Relaxed point defects in Hf6C5N (C2/m)

Each is one defect in a periodic cell, named by the atoms that it adds and removes. Nearby atoms may have rearranged, and its site needn't be the most stable one. Unless it was free, the lattice is the bulk crystal's, which may come from another functional.

One Hf vacancy (C30Hf35N6), relaxed in r2SCAN:
71
Lattice="0 9.8078 0 -6.6071 -4.9039 -5.3389 -3.7711 0 10.6769" pbc="T T T"
Hf -5.663 -0.042 -4.009
Hf -5.663 3.313 -4.006
N -7.529 -0.019 -2.674
C -4.71 1.642 -2.664
C -7.531 3.279 -2.673
C -4.673 -1.562 -2.604
N -4.654 4.8 -2.577
Hf -6.582 -1.667 -1.384
Hf -6.584 4.936 -1.383
Hf -3.811 6.538 -1.389
Hf -3.767 0.003 -1.325
Hf -6.59 1.639 -1.332
Hf -3.762 3.264 -1.328
C -5.663 -3.27 -0.018
C -8.496 -1.63 0.013
C -5.656 0.01 0.01
C -8.486 1.634 -0.011
C -2.793 1.628 0.031
C -5.653 3.261 0.01
C -8.494 4.901 0.013
C -2.83 4.909 0.007
C -0.005 6.541 -0.005
C -2.83 8.169 0.008
Hf -7.548 -3.266 1.33
Hf -4.706 -1.631 1.321
Hf -7.542 -0.01 1.325
Hf -1.82 0.026 1.324
Hf -4.711 1.635 1.34
Hf -1.829 3.243 1.336
Hf -7.549 3.281 1.33
Hf -4.694 4.895 1.315
Hf -1.885 6.548 1.304
C -9.432 -3.265 2.685
C -6.599 -1.635 2.653
N -3.787 -0.004 2.679
C -6.61 1.64 2.68
C -1.029 1.636 2.746
C -3.782 3.27 2.677
N -6.598 4.9 2.65
C -3.756 6.544 2.657
Hf -5.673 -0.005 4.016
Hf -8.503 1.638 4.005
Hf -2.832 1.639 4.015
Hf -5.666 3.27 4.009
Hf -2.828 4.9 4.008
Hf -5.654 6.538 3.991
Hf -2.82 8.178 3.999
Hf -8.507 -1.67 4.055
Hf -8.522 4.932 4.059
C -4.709 -1.629 5.33
C -7.561 -0.016 5.34
C -4.732 1.634 5.35
C -7.563 3.283 5.341
C -4.708 4.9 5.332
C -7.459 6.535 5.264
Hf -6.666 -1.67 6.662
Hf -3.782 -0.006 6.675
Hf -6.607 1.635 6.697
Hf -3.786 3.277 6.681
Hf -6.661 4.929 6.665
Hf -3.78 6.544 6.66
N -5.659 0.003 7.997
C -5.66 3.261 7.999
N -2.838 4.92 7.991
C -5.691 6.54 7.98
C -2.833 8.159 7.996
Hf -4.724 4.914 9.341
Hf -4.725 8.173 9.335
Hf -4.676 1.647 9.399
C -3.814 3.348 10.611
C -3.813 9.733 10.611

One N vacancy (C30Hf36N5), relaxed in r2SCAN:
71
Lattice="0 9.8078 0 -6.6071 -4.9039 -5.3389 -3.7711 0 10.6769" pbc="T T T"
C -6.607 -1.631 -5.336
C -6.607 1.631 -5.336
Hf -5.589 0 -4.058
Hf -5.67 -3.253 -4.006
Hf -5.67 3.253 -4.006
C -4.724 -1.633 -2.669
C -4.724 1.633 -2.669
N -4.711 4.904 -2.667
Hf -6.567 -1.696 -1.28
Hf -3.797 0 -1.336
Hf -6.567 1.696 -1.28
Hf -3.768 3.276 -1.346
Hf -6.616 4.904 -1.329
Hf -3.768 6.532 -1.346
C -5.671 -3.257 -0.013
C -5.663 0 -0.005
C -0.003 0 -0.004
C -2.821 1.647 0.013
C -5.671 3.257 -0.013
C -8.489 4.904 0.004
C -2.83 4.904 0.005
C -2.821 8.161 0.013
Hf -7.555 -3.276 1.34
Hf -4.725 -1.628 1.345
Hf -7.55 0 1.313
Hf -1.877 0 1.328
Hf -4.725 1.628 1.345
Hf -1.925 3.208 1.28
Hf -7.555 3.276 1.34
Hf -4.696 4.904 1.336
Hf -1.925 6.6 1.28
C -6.601 -1.639 2.675
N -3.782 0 2.666
C -6.601 1.639 2.675
C -0.943 1.635 2.669
C -3.769 3.27 2.669
N -6.606 4.904 2.668
C -3.769 6.537 2.669
C -0.943 8.173 2.669
Hf -8.487 -1.643 3.994
Hf -5.66 0 4.01
Hf -8.487 1.643 3.994
Hf -2.823 1.651 4.005
Hf -5.672 3.256 4.004
Hf -8.494 4.904 4.018
Hf -5.672 6.552 4.004
Hf -2.823 8.157 4.005
Hf -2.904 4.904 4.058
C -4.718 -1.629 5.339
C -7.563 0 5.347
C -4.718 1.629 5.339
C -7.546 3.275 5.338
C -1.886 3.273 5.335
C -4.7 4.904 5.33
C -7.546 6.533 5.338
C -1.886 6.535 5.335
Hf -6.592 -1.648 6.673
Hf -3.769 0 6.659
Hf -6.592 1.648 6.673
Hf -3.776 3.261 6.683
Hf -6.604 4.904 6.666
Hf -3.776 6.547 6.683
N -5.657 0 8.009
C -2.828 1.641 8.008
C -5.663 3.265 8.001
N -2.828 4.904 8.008
C -5.663 6.543 8.001
C -2.828 8.167 8.008
Hf -4.708 1.627 9.336
Hf -4.708 8.18 9.336
Hf -4.713 4.904 9.363
